Relaxed surfaces of KLaSiO4 (Pnma)

Miller indices refer to the conventional cell with roughly a = 12.0 Å, b = 7.0 Å, c = 5.5 Å. A slab's termination, or an adsorbate's site, needn't be the most stable one. Unless it was free, the lattice is the bulk crystal's, which may come from another functional.

A (010) slab (8 K, 8 La, 32 O and 8 Si atoms), relaxed in r2SCAN:
56
Lattice="5.5053 0 0 0 11.8872 0 0 0 29.4391" pbc="T T F"
K 5.383 0.203 7.581
O 3.873 2.188 8.254
O 4.563 8.342 8.472
O 1.377 1.701 9.274
O 3.287 11.682 9.298
Si 2.98 1.407 9.382
O 5.029 5.746 9.403
La 5.317 3.463 9.613
Si 5.251 7.358 9.573
La 2.911 9.324 9.75
O 1.317 7.705 9.778
O 3.627 2.062 10.781
K 2.662 5.782 10.929
O 4.409 7.851 10.954
K 0.042 0.076 11.208
O 0.957 3.759 11.709
O 1.71 9.895 11.767
O 4.174 4.407 12.934
O 0.751 6.158 12.933
La 0.104 8.435 12.94
O 4.115 10.369 12.872
La 2.707 2.526 13.018
Si 0.277 4.605 12.972
Si 2.514 10.592 13.032
O 2.08 0.277 13.079
O 0.996 3.851 14.264
O 1.871 9.779 14.319
K 2.788 6.023 14.628
K 0.035 11.808 14.811
O 4.623 8.052 15.12
O 3.748 2.093 15.175
La 5.46 3.417 16.421
O 4.832 5.667 16.36
Si 5.267 7.239 16.407
Si 3.03 1.339 16.467
O 1.421 1.537 16.505
La 2.856 9.395 16.499
O 3.504 11.673 16.506
O 1.362 7.462 16.567
O 3.709 2.184 17.73
O 4.462 7.936 17.672
K 2.794 5.867 18.231
K 5.414 0.162 18.51
O 1.657 9.979 18.485
O 0.874 3.882 18.658
La 0.159 8.506 19.69
O 4.069 10.126 19.661
La 2.565 2.481 19.826
Si 2.499 10.473 19.866
O 2.277 0.198 20.036
Si 0.227 4.537 20.057
O 0.535 6.148 20.141
O 4.13 4.243 20.165
O 1.81 9.489 20.967
O 1.12 3.755 21.185
K 2.631 5.741 21.858

A (010) slab (8 K, 8 La, 32 O and 8 Si atoms), relaxed in r2SCAN with the first 22 atoms held:
56
Lattice="5.5053 0 0 0 11.8872 0 0 0 28.9956" pbc="T T F"
O 2.07 0.251 12.995
La 2.694 2.523 12.995
O 4.168 4.395 12.995
Si 0.267 4.618 12.995
O 0.683 6.194 12.995
La 0.059 8.466 12.995
O 4.09 10.338 12.995
Si 2.485 10.561 12.995
O 0.994 3.855 14.276
O 1.758 9.798 14.276
K 0 0 14.72
K 2.753 5.944 14.72
O 3.747 2.089 15.163
O 4.511 8.032 15.163
Si 3.02 1.326 16.444
O 1.415 1.549 16.444
La 5.447 3.421 16.444
O 4.823 5.693 16.444
Si 5.238 7.27 16.444
O 1.337 7.493 16.444
La 2.811 9.365 16.444
O 3.435 11.636 16.444
K 5.396 0.367 7.456
K 2.862 6.311 7.456
O 3.831 2.301 8.2
O 4.427 8.244 8.2
O 4.949 5.785 9.174
O 3.309 11.729 9.174
Si 2.979 1.453 9.317
O 1.369 1.729 9.251
Si 5.279 7.396 9.317
O 1.384 7.672 9.251
La 5.314 3.471 9.678
La 2.944 9.414 9.678
O 3.656 2.052 10.72
O 4.602 7.995 10.72
K 5.504 0.056 11.272
K 2.754 6 11.272
O 0.963 3.877 11.66
O 1.789 9.821 11.66
O 3.757 2.119 17.667
O 4.501 8.063 17.667
O 1.109 3.96 18.429
O 1.644 9.904 18.429
K 5.38 0.146 18.537
K 2.878 6.09 18.537
O 4.245 4.196 19.673
O 4.013 10.14 19.673
O 2.262 0.26 19.819
Si 0.304 4.589 19.779
O 0.491 6.204 19.819
Si 2.448 10.532 19.779
La 2.651 2.581 19.853
La 0.102 8.525 19.853
O 1.06 3.764 20.953
O 1.693 9.707 20.953

A (101) slab (12 K, 12 La, 48 O and 12 Si atoms), relaxed in r2SCAN:
84
Lattice="6.8995 0 0 0 13.1002 0 0 0 30.6268" pbc="T T F"
K 6.862 6.479 8.106
K 4.011 13.026 8.227
O 4.191 10.502 8.435
O 6.525 3.963 8.586
O 3.784 3.764 8.684
La 1.997 9.758 9.338
La 1.68 3.196 9.444
Si 5.149 4.212 9.473
O 1.759 11.98 9.648
O 1.778 7.438 9.791
O 5.145 5.813 9.888
O 6.323 9.522 9.946
Si 4.963 10.451 9.872
O 0.472 1.188 10.297
O 3.017 1.16 10.313
Si 1.726 0.179 10.638
O 5.175 11.89 10.605
O 3.822 9.587 10.766
O 5.251 3.34 10.875
O 1.674 4.931 10.903
Si 1.76 6.541 11.146
La 5.171 7.623 11.336
La 5.231 1.107 11.398
O 3.044 6.832 12.142
O 0.491 6.984 12.113
O 1.699 12.789 12.188
K 0.074 10.71 12.659
K 3.457 4.191 12.793
K 6.856 4.301 12.85
K 3.623 10.936 12.937
O 3.91 1.553 13.537
O 6.472 1.619 13.52
O 5.196 8.801 13.475
La 1.776 7.385 14.217
La 1.717 0.776 14.306
Si 5.187 1.974 14.509
O 1.788 9.719 14.537
O 5.157 3.581 14.796
O 1.772 5.056 14.752
Si 5.203 8.312 15.016
O 0.459 11.921 15.237
O 6.474 7.283 15.305
O 3.024 11.976 15.322
O 3.909 7.338 15.389
Si 1.753 10.948 15.611
O 1.707 2.579 15.83
O 5.222 1.104 15.875
Si 1.737 4.185 16.118
O 5.237 9.541 16.09
La 5.167 5.384 16.321
La 5.225 11.874 16.409
O 3.022 4.54 17.107
O 0.461 4.607 17.09
O 1.746 10.458 17.152
K 0.173 8.323 17.69
K 3.407 1.859 17.777
K 0.007 1.969 17.834
K 3.524 8.55 17.967
O 5.149 6.47 18.439
O 3.94 12.276 18.514
O 6.494 12.428 18.484
La 1.782 5.052 19.229
La 1.721 11.637 19.29
Si 5.21 12.718 19.48
O 5.124 1.229 19.724
O 1.801 2.819 19.752
O 0.372 9.673 19.861
Si 5.176 5.98 19.989
O 1.725 7.369 20.022
O 3.922 4.971 20.33
O 6.467 4.999 20.313
O 1.695 0.346 20.739
O 2.873 9.737 20.681
Si 1.513 8.808 20.755
O 5.227 11.822 20.835
O 5.209 7.28 20.978
Si 1.699 1.947 21.154
La 5.13 2.963 21.183
La 5.446 9.501 21.289
O 0.334 2.395 21.942
O 3.076 2.197 22.041
O 0.741 8.758 22.192
K 0.561 6.234 22.4
K 3.412 12.781 22.521

A (201) slab (12 K, 12 La, 48 O and 12 Si atoms), relaxed in r2SCAN:
84
Lattice="6.8995 0 0 0 16.2031 0 0 0 27.7851" pbc="T T F"
O 4.193 1.093 7.746
O 2.023 14.016 8.044
K 3.952 3.553 8.193
O 1.644 11.254 8.218
La 1.989 0.053 8.26
Si 1.828 12.658 8.921
O 6.299 15.902 8.965
Si 4.942 0.629 9.108
O 1.724 2.039 9.392
K 3.314 9.791 9.563
O 3.746 7.115 9.747
O 6.502 7.212 9.721
K 0.029 9.879 9.664
La 5.195 13.793 9.732
O 3.82 15.726 9.704
O 3.151 12.574 9.984
O 0.545 12.915 9.997
O 5.15 1.792 10.231
La 1.634 6.244 10.342
O 0.454 4.106 10.648
O 2.994 4.102 10.575
Si 5.129 7.279 10.632
Si 1.72 3.043 10.671
O 5.105 8.77 11.356
La 5.189 3.75 11.621
K 0.153 0.108 11.718
O 5.188 6.085 11.77
O 1.733 10.109 11.855
O 5.218 14.224 11.964
K 3.648 0.258 12.128
O 1.738 2.191 12.053
La 1.792 12.524 12.087
O 1.681 7.42 12.269
Si 1.71 8.912 12.946
O 6.477 12.139 13.091
O 1.817 14.672 13.128
O 3.918 12.175 13.22
Si 5.218 13.202 13.239
La 5.147 9.975 13.372
O 3.88 3.443 13.799
O 6.448 3.489 13.804
K 3.422 6.213 13.86
K 6.871 6.249 13.925
O 0.43 9.019 13.986
O 2.998 8.973 13.981
La 1.698 2.487 14.413
Si 1.768 15.463 14.546
O 0.469 0.287 14.565
O 3.027 0.323 14.694
O 5.267 13.993 14.657
Si 5.16 3.55 14.839
O 5.131 5.042 15.516
O 5.188 10.271 15.732
K 0.198 12.204 15.657
La 5.242 16.141 15.698
O 1.768 14.441 15.821
O 5.183 2.353 15.93
O 1.738 6.377 16.015
K 3.603 12.354 16.068
La 1.739 8.712 16.164
O 1.655 3.692 16.43
O 3.904 8.356 17.137
Si 5.169 9.419 17.114
Si 1.679 5.183 17.153
O 6.443 8.36 17.21
La 5.084 6.218 17.443
O 1.7 10.67 17.555
O 3.994 15.75 17.788
O 6.601 16.091 17.801
O 0.296 5.347 18.038
K 3.479 2.583 18.122
O 3.052 5.25 18.064
O 0.37 12.939 18.081
La 1.745 14.872 18.054
K 6.764 2.671 18.222
O 5.174 10.423 18.393
Si 1.492 11.833 18.677
O 2.849 12.764 18.82
Si 5.278 16.007 18.864
La 5.439 12.409 19.526
O 5.094 1.208 19.567
K 0.502 8.909 19.592
O 5.473 14.649 19.741
O 0.743 11.369 20.039
